Relaxed structures from a DFT study of gaseous SnMe2(OH); name: hydroxodimethyltin

They can include metastable forms and fragments. An ion may have rearranged or come apart. Learned potentials proposed many of the starting structures.

The neutral form of SnMe2(OH) (2 C, 7 H, 1 O and 1 Sn atoms, doublet), relaxed in ωB97X-D3(BJ):
11
pbc="F F F"
Sn 0.044 0.885 -0.098
C 0.637 -0.332 -1.763
H -0.215 -0.54 -2.411
H 1.032 -1.269 -1.363
H 1.417 0.169 -2.336
C -1.399 -0.137 1.143
H -1.632 0.451 2.031
H -2.317 -0.32 0.583
H -0.96 -1.09 1.445
O 1.735 0.901 0.945
H 1.658 1.282 1.823

The cation of SnMe2(OH) (2 C, 7 H, 1 O and 1 Sn atoms, charge +1, singlet), relaxed in ωB97X-D3(BJ):
11
pbc="F F F"
Sn 0.193 0.116 0.063
C 0.744 -0.339 -1.901
H 0.02 0.104 -2.586
H 0.746 -1.422 -2.03
H 1.739 0.073 -2.068
C -1.459 -0.217 1.312
H -1.779 0.742 1.722
H -2.266 -0.682 0.748
H -1.141 -0.871 2.127
O 1.631 1.094 0.851
H 1.571 1.402 1.763

The anion of SnMe2(OH) (2 C, 7 H, 1 O and 1 Sn atoms, charge -1, singlet), relaxed in ωB97X-D3(BJ):
11
pbc="F F F"
Sn -0.2 1.358 -0.116
C 0.387 -0.19 -1.614
H -0.496 -0.563 -2.149
H 0.864 -1.039 -1.109
H 1.088 0.215 -2.351
C -1.161 -0.175 1.19
H -1.416 0.241 2.171
H -2.082 -0.553 0.727
H -0.48 -1.023 1.338
O 1.623 1.324 0.887
H 1.873 0.406 1.024
